Relaxed crystal structures

CaIr2Si2 (I4/mmm), relaxed in PBE:
{"group": "I4/mmm", "cell": {"a": 4.111, "c": 10.02}, "sites": [["Ca", "2a", 0, 0, 0], ["Ir", "4d", 0, 0.5, 0.25], ["Si", "4e", 0, 0, 0.3747]]}

CaAg2Si2 (I4/mmm), relaxed in PBE:
{"group": "I4/mmm", "cell": {"a": 4.295, "c": 10.518}, "sites": [["Ca", "2a", 0, 0, 0], ["Ag", "4d", 0, 0.5, 0.25], ["Si", "4e", 0, 0, 0.3908]]}

Li2CaGe2 (I4/mmm), relaxed in PBE:
{"group": "I4/mmm", "cell": {"a": 4.173, "c": 11.64}, "sites": [["Ca", "2a", 0, 0, 0], ["Li", "4d", 0, 0.5, 0.25], ["Ge", "4e", 0, 0, 0.3964]]}

Li2CaSn2 (I4/mmm), relaxed in PBE:
{"group": "I4/mmm", "cell": {"a": 4.405, "c": 12.673}, "sites": [["Ca", "2a", 0, 0, 0], ["Li", "4d", 0, 0.5, 0.25], ["Sn", "4e", 0, 0, 0.39]]}

Li2CaGa2 (I4/mmm), relaxed in PBE:
{"group": "I4/mmm", "cell": {"a": 4.05, "c": 12.823}, "sites": [["Ca", "2a", 0, 0, 0], ["Li", "4d", 0, 0.5, 0.25], ["Ga", "4e", 0, 0, 0.3971]]}
